Relaxed point defects in AuYO2 (R-3m)

Each is one defect in a periodic cell, named by the atoms that it adds and removes. Nearby atoms may have rearranged, and its site needn't be the most stable one. Unless it was free, the lattice is the bulk crystal's, which may come from another functional.

O in place of one Au atom (Au11O25Y12, charge -2, atomic moments summing to 0.9 μB), relaxed in r2SCAN:
48
Lattice="-7.1098 2.0524 -6.0284 -1.7775 -7.1835 -6.0284 -8.8873 1.0262 6.0284" pbc="T T T"
O -8.887 -5.27 -10.08
Y -8.886 -3.109 -9.593
O -10.619 -4.121 -8.108
O -7.183 -4.108 -8.135
O -8.867 -1.208 -8.116
O -14.307 -4.184 -8.034
Au -7.084 -4.151 -6.108
Au -10.628 -4.06 -6.08
Au -8.943 -1.197 -6.082
Au -14.235 -4.142 -6.016
Au -3.927 -4.126 -5.999
Au -5.26 -1.097 -5.976
Au -12.522 -1.079 -5.929
O -7.076 -4.224 -4.072
O -14.222 -4.131 -4.005
O -10.665 -4.035 -4.04
O -3.837 -4.048 -3.962
O -8.969 -1.11 -4.044
O -5.257 -1.093 -3.964
O -15.712 -0.998 -4.022
O -10.676 2.035 -3.979
O -12.376 -1.126 -3.9
Y -7.115 -2.131 -3.188
Y -12.409 -5.218 -3.052
Y -8.941 -5.224 -3.084
Y -8.823 1.019 -3.087
Y -5.394 1.024 -3.062
Y -12.419 0.953 -3.02
Y -5.368 -5.186 -2.854
Y -14.21 -2.115 -2.876
Y -10.634 -2.132 -2.784
Y -3.581 -2.124 -2.81
O -8.757 -3.181 -2.065
O -7.131 -0.129 -2.072
O -12.47 -3.21 -1.982
O -14.182 -0.007 -1.954
O -10.625 -0.01 -1.971
O -3.562 0.004 -1.985
O -5.457 -3.098 -1.931
Au -7.089 -0.138 -0.051
Au -8.487 -3.108 -0.025
Au -3.589 -0.012 0.029
Au -10.708 -0.036 0.051
O -10.653 -3.412 0.372
O -7.059 -0.119 1.971
O -10.762 -0.124 2.065
Y -8.884 -1.057 3.067
O -8.885 0.981 3.838

Y in place of one O atom (Au12O23Y13, charge +1), loosely relaxed in r2SCAN:
48
Lattice="-7.1098 2.0524 -6.0284 -1.7775 -7.1835 -6.0284 -8.8873 1.0262 6.0284" pbc="T T T"
Y -8.813 -2.992 -8.469
O -14.166 -4.201 -8.114
O -7.035 -4.2 -8.048
O -10.703 -4.08 -7.936
Au -14.046 -4.101 -6.092
Au -7.083 -4.172 -5.998
Au -10.722 -4.098 -5.899
Au -8.954 -0.82 -5.871
Y -3.098 -6.438 -5.215
O -3.453 -4.401 -4.101
O -14.141 -4.098 -4.069
O -5.347 -1.163 -4.134
O -12.406 -1.032 -4.148
O -7.169 -4.141 -3.964
O -10.645 -4.073 -3.888
O -8.901 -0.876 -3.849
Y -3.534 -2.101 -3.258
Y -14.272 -2.017 -3.253
Y -12.451 1.039 -3.248
Y -5.316 0.993 -3.186
Y -7.121 -2.058 -3.073
Y -12.465 -5.101 -2.974
Y -10.693 -2.015 -3.003
Y -5.376 -5.122 -2.914
Y -8.954 -5.118 -2.783
Y -8.891 0.955 -2.436
O -3.666 -0.117 -2.17
O -14.131 -0.02 -2.161
O -5.274 -3.056 -2.136
O -12.555 -2.916 -2.089
O -10.862 0.029 -2.011
O -6.967 -0.018 -1.985
O -8.899 -3.003 -1.903
O -1.889 -2.907 -1.877
Au -5.277 -3.056 -0.124
Au -12.546 -2.801 -0.082
Au -14.124 -0.173 -0.133
Au -3.823 -0.173 -0.148
Au -10.746 -0.01 0.009
Au -7.028 0.032 0.048
Au -9.04 -3.028 0.131
Au -15.027 2.45 0.198
O -3.275 0.058 1.878
O -10.605 0.018 2.011
O -7.182 0.087 2.06
O -9.11 -3.028 2.167
Y -8.904 -0.924 3.194
O -9.042 1.121 4.086

Y in place of one O atom (Au12O23Y13, charge +3), loosely relaxed in r2SCAN:
48
Lattice="-7.1098 2.0524 -6.0284 -1.7775 -7.1835 -6.0284 -8.8873 1.0262 6.0284" pbc="T T T"
Au -8.252 -5.204 -11.099
Y -8.857 -2.948 -9.02
O -10.617 -4.107 -8.196
O -14.118 -4.106 -8.08
O -7.227 -4.112 -7.989
O -8.882 -0.982 -7.971
Y -3.531 -6.577 -6.501
Au -10.526 -4.05 -6.174
Au -14.241 -4.01 -6.051
Au -7.198 -4.077 -5.965
Au -12.597 -1.181 -5.96
Au -8.867 -0.971 -5.964
Au -5.33 -0.95 -5.834
O -10.511 -4.026 -4.151
O -14.321 -4.059 -4.014
O -7.15 -4.058 -3.956
O -3.499 -3.945 -4.035
O -8.845 -1.06 -3.958
O -12.57 -1.116 -3.928
O -15.931 -0.978 -3.918
O -5.293 -0.957 -3.806
Y -12.389 -5.128 -3.658
Y -5.304 -5.101 -3.16
Y -10.661 -2.074 -3.015
Y -8.856 1.005 -3.043
Y -8.914 -5.105 -2.901
Y -7.108 -2.045 -2.894
Y -3.531 -2.015 -2.926
Y -14.27 -2.091 -2.846
Y -12.593 0.962 -2.804
Y -5.158 0.964 -2.613
O -10.645 0.073 -2.137
O -12.413 -3.301 -2.01
O -3.219 0.09 -1.979
O -5.322 -3.161 -1.945
O -8.932 -3.063 -1.926
O -7.113 0.088 -1.947
O -14.287 0 -1.83
Au -10.666 -0.065 -0.119
Au -12.364 -2.782 -0.023
Au -8.894 -3.092 0.092
Au -7.067 0.036 0.089
Au -4.232 -1.027 0.507
O -2.936 0.292 1.465
O -10.668 -0.132 1.892
O -7.116 0.009 2.118
Y -8.904 -0.962 3.089
O -9.135 1.161 3.964

Y in place of one O atom (Au12O23Y13, charge +2, atomic moments summing to 0.8 μB), loosely relaxed in r2SCAN:
48
Lattice="-7.1098 2.0524 -6.0284 -1.7775 -7.1835 -6.0284 -8.8873 1.0262 6.0284" pbc="T T T"
Au -8.19 -5.073 -11.111
Y -8.861 -2.972 -8.978
O -10.614 -4.128 -8.152
O -14.116 -4.159 -8.128
O -7.19 -4.131 -7.984
O -8.877 -1.011 -7.93
Y -3.517 -6.53 -6.511
Au -14.239 -4.098 -6.092
Au -10.527 -4.065 -6.136
Au -7.177 -4.109 -5.956
Au -12.479 -1.152 -5.948
Au -8.862 -1.033 -5.925
Au -5.315 -1.003 -5.846
O -10.514 -4.029 -4.111
O -14.303 -4.089 -4.044
O -3.476 -3.931 -3.997
O -7.145 -4.062 -3.943
O -12.516 -1.142 -3.897
O -8.848 -1.106 -3.923
O -15.944 -0.981 -3.889
O -5.288 -0.993 -3.809
Y -12.384 -5.176 -3.68
Y -5.284 -5.118 -3.162
Y -8.868 1.003 -3.093
Y -10.663 -2.085 -2.969
Y -8.908 -5.125 -2.901
Y -14.251 -2.115 -2.892
Y -12.61 0.934 -2.921
Y -7.093 -2.064 -2.844
Y -3.541 -2.026 -2.842
Y -5.152 0.942 -2.628
O -10.659 0.101 -2.152
O -12.426 -3.317 -1.966
O -5.302 -3.192 -1.961
O -7.144 0.111 -1.999
O -3.168 0.111 -2.034
O -8.927 -3.097 -1.897
O -14.268 -0.021 -1.857
Au -10.66 -0.069 -0.127
Au -12.36 -2.726 0.014
Au -8.914 -3.125 0.122
Au -7.228 0.076 0.058
Au -4.537 -0.524 0.334
O -2.771 0.346 1.474
O -10.672 -0.175 1.891
O -7.217 0.014 2.112
Y -8.926 -0.977 3.135
O -9.131 1.152 3.966

Au in place of one O atom (Au13O23Y12, charge +1), loosely relaxed in r2SCAN:
48
Lattice="-7.1098 2.0524 -6.0284 -1.7775 -7.1835 -6.0284 -8.8873 1.0262 6.0284" pbc="T T T"
Y -8.879 -2.971 -9.085
O -7.206 -4.181 -8.2
O -10.581 -4.112 -8.131
O -8.883 -1.103 -7.93
Au -7.167 -4.143 -6.161
Au -14.182 -4.119 -6.096
Au -10.598 -4.051 -6.084
Au -3.584 -4.103 -5.997
Au -12.486 -1.103 -6.023
Au -9.061 -1.243 -5.919
Au -7.644 0.92 -5.328
O -14.144 -4.142 -4.065
O -10.668 -4.055 -4.057
O -7.095 -4.115 -4.134
O -3.559 -4.033 -3.977
O -12.438 -1.09 -4.001
O -5.242 -1.112 -3.985
O -10.618 1.937 -3.951
O -9.022 -1.072 -3.904
Y -5.337 -5.164 -3.122
Y -8.897 -5.145 -3.085
Y -14.244 -2.084 -3.057
Y -7.107 -2.081 -3.119
Y -12.485 0.987 -3.074
Y -5.244 0.965 -3.12
Y -12.391 -5.174 -2.997
Y -10.733 -2.123 -2.881
Y -3.579 -2.077 -2.821
Y -9.027 0.925 -2.68
O -7.107 -6.169 -2.092
O -7.061 0.01 -2.098
O -5.424 -3.161 -2.016
O -12.527 -3.135 -1.983
O -8.83 -3.083 -1.999
O -14.197 -0.046 -1.992
O -3.578 0.045 -1.971
O -10.81 -0.061 -1.891
Au -7.112 -0.043 -0.06
Au -8.76 -2.857 0.011
Au -14.171 -0.048 0.019
Au -10.763 -0.088 0.133
Au -3.514 -0.049 0.052
Au -9.844 -5.224 0.412
O -8.836 -2.909 2.031
O -7.134 -0.047 1.965
O -10.704 -0.09 2.144
Y -8.863 -0.953 3.188
O -8.829 1.098 3.958

Au in place of one O atom (Au13O23Y12, charge +3), loosely relaxed in r2SCAN:
48
Lattice="-7.1098 2.0524 -6.0284 -1.7775 -7.1835 -6.0284 -8.8873 1.0262 6.0284" pbc="T T T"
Y -8.879 -2.958 -9.111
O -10.508 -4.161 -8.149
O -7.241 -4.125 -8.137
O -8.916 -1.134 -7.948
Au -10.489 -4.053 -6.112
Au -7.149 -4.124 -6.103
Au -3.614 -4.16 -6.016
Au -14.357 -4.124 -6.023
Au -12.49 -1.057 -5.986
Au -9.048 -1.257 -5.922
Au -5.376 -0.897 -5.922
Au -7.658 0.986 -5.692
O -10.62 -4.056 -4.093
O -7.014 -4.127 -4.087
O -14.336 -4.18 -3.99
O -3.595 -4.083 -4.002
O -12.459 -1.091 -3.963
O -8.999 -1.093 -3.917
O -5.259 -0.939 -3.904
O -10.629 1.968 -3.894
Y -12.42 -5.167 -3.242
Y -8.824 -5.149 -3.2
Y -7.082 -2.073 -3.096
Y -14.238 -2.095 -3.002
Y -12.493 0.977 -2.999
Y -5.324 -5.169 -2.932
Y -10.724 -2.141 -2.887
Y -3.557 -2.089 -2.933
Y -9.046 0.879 -2.729
Y -5.152 0.921 -2.641
O -7.162 -6.17 -2.028
O -12.518 -3.219 -2.011
O -8.804 -3.101 -1.979
O -5.371 -3.094 -1.983
O -7.113 -0.008 -2.044
O -10.79 -0.087 -1.907
O -14.225 -0.042 -1.906
O -3.352 -0.045 -1.89
Au -10.252 -4.892 -0.38
Au -7.165 -0.091 -0.014
Au -8.666 -2.881 0.051
Au -10.706 -0.115 0.098
Au -3.312 -0.099 0.137
O -7.147 -0.081 2.001
O -8.821 -2.971 2.054
O -10.647 -0.124 2.095
Y -8.863 -1.008 3.185
O -8.871 1.096 3.951

Au in place of one O atom (Au13O23Y12, charge -1), loosely relaxed in r2SCAN:
48
Lattice="-7.1098 2.0524 -6.0284 -1.7775 -7.1835 -6.0284 -8.8873 1.0262 6.0284" pbc="T T T"
Y -8.887 -2.913 -9.174
O -7.248 -4.182 -8.245
O -10.553 -4.109 -8.156
O -8.812 -1.074 -7.928
Au -7.152 -4.156 -6.201
Au -14.211 -4.068 -6.089
Au -10.589 -4.022 -6.096
Au -3.672 -3.885 -5.952
Au -5.146 -1.252 -5.949
Au -9.106 -1.206 -5.919
Au -12.521 -1.071 -5.936
Au -7.099 0.649 -5.308
O -7.045 -4.107 -4.168
O -14.167 -4.093 -4.067
O -10.675 -3.966 -4.05
O -3.642 -3.883 -3.885
O -5.087 -1.203 -3.901
O -12.396 -1.066 -3.908
O -9.139 -1.121 -3.885
O -10.667 2.035 -3.948
Y -8.892 -5.114 -3.158
Y -7.106 -2.019 -3.223
Y -12.381 -5.135 -3.052
Y -5.232 0.955 -3.135
Y -5.33 -5.097 -3.017
Y -14.241 -2.049 -3.007
Y -12.455 1.012 -3.002
Y -8.953 0.964 -2.937
Y -10.696 -2.106 -2.693
Y -3.562 -2.055 -2.595
O -7.141 -6.122 -2.08
O -7.07 0.029 -2.114
O -12.565 -3.122 -1.957
O -8.747 -3.119 -2.05
O -3.539 0.13 -1.953
O -5.501 -3.105 -1.932
O -14.177 -0.023 -1.945
O -10.685 0.047 -1.88
Au -7.094 -0.023 -0.068
Au -8.705 -3.012 -0.003
Au -3.537 0.073 0.064
Au -10.728 -0.013 0.157
Au -10.77 -4.983 0.304
O -7.082 -0.058 1.972
O -8.789 -2.912 2.051
O -10.728 -0.078 2.177
Y -8.844 -0.94 3.178
O -8.825 1.13 3.876

Au in place of one O atom (Au13O23Y12, charge +2, atomic moments summing to 0.8 μB), loosely relaxed in r2SCAN:
48
Lattice="-7.1098 2.0524 -6.0284 -1.7775 -7.1835 -6.0284 -8.8873 1.0262 6.0284" pbc="T T T"
Y -8.865 -2.964 -9.187
O -10.514 -4.138 -8.167
O -7.241 -4.126 -8.169
O -8.886 -1.146 -7.967
Au -7.157 -4.138 -6.131
Au -10.529 -4.049 -6.128
Au -3.569 -4.194 -6.014
Au -14.38 -4.093 -6.034
Au -12.49 -1.075 -5.995
Au -9.049 -1.284 -5.947
Au -5.319 -0.978 -5.942
Au -7.606 0.906 -5.452
O -7.039 -4.136 -4.112
O -10.644 -4.04 -4.108
O -14.285 -4.152 -4.01
O -3.602 -4.057 -4.001
O -12.452 -1.086 -3.972
O -9.009 -1.087 -3.934
O -5.231 -1.011 -3.923
O -10.642 1.968 -3.903
Y -12.391 -5.172 -3.155
Y -8.874 -5.14 -3.139
Y -7.092 -2.08 -3.132
Y -5.333 -5.166 -2.986
Y -14.241 -2.078 -3.017
Y -12.493 0.988 -3.03
Y -10.72 -2.13 -2.889
Y -3.556 -2.095 -2.861
Y -5.192 0.935 -2.793
Y -9.037 0.903 -2.729
O -7.107 -0.014 -2.068
O -7.161 -6.163 -2.033
O -12.506 -3.197 -2.004
O -8.808 -3.085 -2.017
O -5.401 -3.118 -1.99
O -10.791 -0.073 -1.902
O -14.211 -0.037 -1.928
O -3.431 -0.007 -1.913
Au -10.144 -5.048 0.031
Au -8.701 -2.86 -0.002
Au -7.146 -0.064 -0.031
Au -10.729 -0.108 0.111
Au -3.389 -0.07 0.114
O -8.796 -2.922 2.022
O -7.138 -0.064 1.987
O -10.675 -0.119 2.113
Y -8.86 -0.969 3.199
O -8.848 1.131 3.936

Au in place of one O atom (Au13O23Y12, charge -2, atomic moments summing to 0.5 μB), relaxed in r2SCAN:
48
Lattice="-7.1098 2.0524 -6.0284 -1.7775 -7.1835 -6.0284 -8.8873 1.0262 6.0284" pbc="T T T"
Y -8.883 -2.911 -9.153
O -7.268 -4.208 -8.222
O -10.546 -4.141 -8.161
O -8.812 -1.057 -7.922
Au -7.134 -4.159 -6.169
Au -14.214 -4.075 -6.092
Au -10.591 -4.019 -6.096
Au -3.704 -3.934 -5.929
Au -9.1 -1.218 -5.905
Au -12.539 -1.095 -5.911
Au -7.159 0.695 -5.341
O -7.042 -4.121 -4.125
O -14.168 -4.033 -4.065
O -10.644 -3.944 -4.044
O -10.656 2.053 -3.98
O -9.152 -1.173 -3.859
O -5.097 -1.209 -3.917
O -12.413 -1.125 -3.88
O -15.86 -0.862 -3.925
O -3.657 -3.907 -3.843
Y -7.108 -2.024 -3.227
Y -5.243 0.973 -3.224
Y -12.382 -5.135 -3.147
Y -8.891 -5.108 -3.129
Y -12.459 1.002 -3.123
Y -5.332 -5.114 -2.943
Y -14.241 -2.058 -2.868
Y -8.961 0.947 -2.947
Y -10.696 -2.127 -2.632
Y -3.57 -2.045 -2.594
O -7.059 0.038 -2.156
O -7.159 -6.177 -2.09
O -8.719 -3.113 -2.01
O -14.148 0.036 -1.959
O -3.54 0.151 -2.003
O -12.541 -3.196 -1.949
O -5.502 -3.076 -1.914
O -10.736 0.052 -1.915
Au -7.12 -0.018 -0.104
Au -8.649 -2.962 0.041
Au -3.522 0.098 0.023
Au -14.042 -0.189 0.063
Au -10.742 -0.019 0.123
Au -10.647 -4.925 0.306
O -7.111 -0.031 1.943
O -10.73 -0.108 2.147
Y -8.843 -0.93 3.189
O -8.854 1.143 3.85

Au in place of one Y atom (Au13O24Y11, charge -2), relaxed in r2SCAN:
48
Lattice="-7.1098 2.0524 -6.0284 -1.7775 -7.1835 -6.0284 -8.8873 1.0262 6.0284" pbc="T T T"
O -8.86 -5.12 -10.028
Y -8.884 -3.081 -9.046
O -10.64 -4.136 -8.113
O -7.133 -4.119 -8.059
O -13.976 -4.255 -7.941
Au -10.762 -4.051 -6.103
Au -7.001 -4.043 -6.056
Au -8.894 -1.022 -6.054
Au -14.113 -4.16 -5.959
Au -3.56 -4.1 -6.001
Au -12.435 -1.025 -5.985
Au -5.326 -1.031 -6.002
Au -7.229 1.993 -6
O -10.884 -3.961 -4.121
O -6.874 -3.976 -4.079
O -14.245 -4.071 -3.952
O -3.539 -4.096 -3.986
O -12.456 -1.043 -3.966
O -8.882 -1.042 -4.043
O -5.315 -1.023 -3.987
O -15.978 -1.058 -3.947
Y -12.412 -5.127 -3.069
Y -8.893 1.02 -3.077
Y -5.359 -5.133 -2.99
Y -10.646 -2.088 -3.004
Y -7.125 -2.083 -2.993
Y -3.552 -2.053 -3.01
Y -5.332 1.025 -3.012
Y -12.456 1.055 -3.031
Au -8.892 -5.159 -2.943
Y -14.21 -2.048 -2.948
O -10.648 0.011 -2.066
O -7.124 0.03 -2.083
O -12.437 -3.097 -1.984
O -5.313 -3.069 -1.978
O -1.787 -3.087 -2.041
O -14.22 0.016 -1.985
O -3.561 -0.004 -2.05
O -8.885 -2.824 -1.912
Au -7.116 -0.113 -0.073
Au -10.675 -0.009 -0.048
Au -3.545 -0.006 -0.035
Au -8.878 -2.973 0.072
O -7.108 -0.264 1.91
O -10.681 -0.019 1.973
O -3.555 0.01 1.976
Y -8.869 -1 2.991
O -9.141 0.894 4.079

Au in place of one Y atom (Au13O24Y11, charge -1, atomic moments summing to 1 μB), relaxed in r2SCAN:
48
Lattice="-7.1098 2.0524 -6.0284 -1.7775 -7.1835 -6.0284 -8.8873 1.0262 6.0284" pbc="T T T"
O -8.895 -5.171 -9.931
Y -8.887 -3.074 -9.1
O -7.099 -4.068 -8.154
O -10.653 -4.075 -8.038
O -8.909 -1.073 -8.048
Au -6.871 -3.958 -6.163
Au -14.231 -4.085 -6.039
Au -10.658 -4.136 -6.018
Au -12.404 -0.997 -6.016
Au -8.896 -1.041 -6.02
Au -7.349 1.902 -5.892
O -6.666 -3.853 -4.204
O -10.668 -4.161 -4.004
O -14.226 -4.14 -4.018
O -3.523 -4.089 -4.042
O -12.41 -0.989 -4.003
O -8.875 -1.008 -3.989
O -5.307 -0.981 -4.013
O -10.659 2.036 -3.964
Y -14.214 -2.05 -3.104
Y -10.646 -2.087 -3.054
Y -12.433 -5.162 -2.984
Au -8.885 -5.133 -3.008
Y -5.336 -5.104 -3.042
Y -7.084 -2.072 -3.047
Y -3.554 -2.054 -3.016
Y -5.328 1.018 -2.957
Y -12.456 1.057 -2.976
Y -8.889 1.02 -2.926
O -12.443 -3.064 -2.067
O -8.856 -3.138 -2.08
O -7.099 -6.107 -2.024
O -5.31 -3.067 -1.994
O -14.227 -0.02 -2.044
O -10.693 -0.04 -2.027
O -7.104 -0.026 -1.961
O -3.583 -0.021 -1.988
Au -8.867 -3.126 -0.062
Au -12.427 -3.059 -0.039
Au -14.208 0.013 -0.013
Au -10.703 -0.034 -0.015
Au -3.569 -0.025 0.037
Au -7.131 0.028 0.059
O -8.89 -3.055 1.96
O -10.683 -0.014 1.992
O -7.137 0.062 2.078
Y -8.909 -1.007 3.046
O -9.33 0.769 4.207

Au in place of one Y atom (Au13O24Y11, charge -3, atomic moments summing to 0.7 μB), loosely relaxed in r2SCAN:
48
Lattice="-7.1098 2.0524 -6.0284 -1.7775 -7.1835 -6.0284 -8.8873 1.0262 6.0284" pbc="T T T"
O -9.097 -5.251 -9.984
Y -8.883 -3.093 -9.302
O -7.156 -4.134 -8.251
O -10.598 -4.012 -8.133
O -8.886 -1.157 -8.128
O -13.692 -4.367 -7.984
Au -6.999 -4.045 -6.23
Au -10.688 -4.03 -6.109
Au -8.91 -1.053 -6.109
Au -13.735 -4.28 -6.003
Au -7.727 1.7 -5.92
O -6.843 -3.957 -4.251
O -10.809 -4.046 -4.12
O -3.538 -4.013 -4.075
O -5.241 -1.064 -4.076
O -12.462 -1.042 -4.076
O -8.884 -0.922 -4.1
O -10.567 1.997 -4.1
O -14.118 -4.082 -4.012
Y -5.343 1.034 -3.28
Y -5.351 -5.126 -3.171
Y -10.618 -2.099 -3.158
Y -7.111 -2.077 -3.174
Y -12.454 1.085 -3.158
Y -12.379 -5.129 -3.083
Y -14.195 -2.039 -3.012
Y -3.526 -2.038 -2.903
Y -8.93 0.998 -2.752
O -12.404 -3.061 -2.059
O -5.359 -3.096 -2.073
O -10.785 -0.073 -2.09
O -14.185 0.024 -2.06
O -6.993 0.008 -2.107
O -3.669 0.064 -2.1
O -8.847 -2.498 -1.959
Au -9.031 -5.222 -0.18
Au -5.334 -3.083 -0.06
Au -12.432 -3.008 -0.056
Au -10.774 -0.065 -0.072
Au -7.052 -0.065 -0.083
Au -14.15 -0.031 -0.057
Au -3.588 -0.01 -0.081
Au -8.795 -2.583 0.023
O -7.124 -0.16 1.906
O -10.729 -0.039 1.938
O -8.815 -3.007 2.016
Y -8.852 -0.974 2.941
O -9.518 0.659 4.165

Y in place of one Au atom (Au22O46Y24, charge +2), relaxed in r2SCAN:
92
Lattice="0 2.0524 12.0568 10.6647 -2.0524 6.0284 8.8873 9.2359 0" pbc="T T T"
O 3.535 -0.009 2.023
O 5.35 3.086 2.022
O 7.106 6.271 2.04
O 8.828 9.208 2.007
Y 3.559 2.062 2.991
Y 7.104 2.061 3.049
Y 5.318 5.134 3.008
Y 8.893 5.132 2.964
Y 10.676 8.216 3.076
O 8.898 0.939 3.976
O 1.791 1.036 4.009
O 5.324 1.028 4.004
O 3.551 4.111 3.991
O 7.12 4.139 3.988
O 10.662 4.138 3.985
O 8.928 7.143 4.044
O 12.457 7.179 4.021
Au 8.956 0.869 5.988
Au 1.805 1.047 6.024
Au 5.319 1.02 6.021
Au 12.417 1.001 6.037
Au 3.546 4.113 6.016
Au 7.117 4.134 6.01
Au 10.666 4.136 6.008
Au 14.209 4.125 6.018
Y 18.899 6.933 6.025
Au 12.455 7.185 6.046
Au 16.003 7.196 6.032
Au 8.909 7.129 6.054
O 5.308 1.018 8.038
O 8.929 0.98 7.996
O 1.819 1.054 8.04
O 3.54 4.111 8.041
O 7.103 4.136 8.031
O 10.673 4.136 8.03
O 14.222 4.111 8.034
O 16.082 7.122 8.049
O 12.42 1.012 8.052
O 8.882 7.127 8.062
O 12.425 7.196 8.07
Y 8.902 9.223 8.827
Y 7.103 0.006 8.981
Y 1.784 3.088 9.047
Y 5.33 3.086 9.007
Y 8.889 3.086 8.972
Y 12.439 3.087 9.021
Y 14.208 6.154 9.028
Y 10.675 0.014 9.115
Y 7.112 6.147 9.101
Y 10.665 6.152 9.1
Y 12.448 9.243 9.092
Y 17.748 6.139 9.378
O 7.126 2.046 9.974
O 3.559 2.074 10.048
O 10.649 2.079 10.01
O 5.323 5.121 10.044
O 12.456 5.129 10.04
O 14.253 8.204 10.024
O 10.599 8.264 10.023
O 17.748 8.269 10.047
O 8.889 5.096 10.051
O 15.925 5.1 10.099
O 7.175 8.27 10.07
Au 7.095 2.068 11.994
Au 10.683 2.076 12.026
Au 17.734 8.231 12.05
Au 10.576 8.33 12.037
Au 3.531 2.055 12.063
Au 5.35 5.139 12.061
Au 8.879 5.11 12.069
Au 12.447 5.13 12.06
Au 15.97 5.121 12.117
Au 14.256 8.215 12.051
Au 7.148 8.286 12.083
O 7.057 2.095 14.017
O 10.714 2.081 14.044
O 10.653 8.265 14.047
O 8.885 5.109 14.09
O 12.438 5.128 14.079
O 16.019 5.148 14.136
O 14.248 8.222 14.077
O 17.723 8.181 14.051
Y 8.874 1.061 14.802
Y 12.443 7.196 15.03
Y 5.325 1.04 15.058
Y 10.676 4.115 15.096
Y 14.217 4.105 15.073
Y 15.985 7.189 15.12
O 10.603 -0.012 16.078
O 12.442 3.076 16.081
O 14.194 6.172 16.06
O 16.06 9.296 16.072
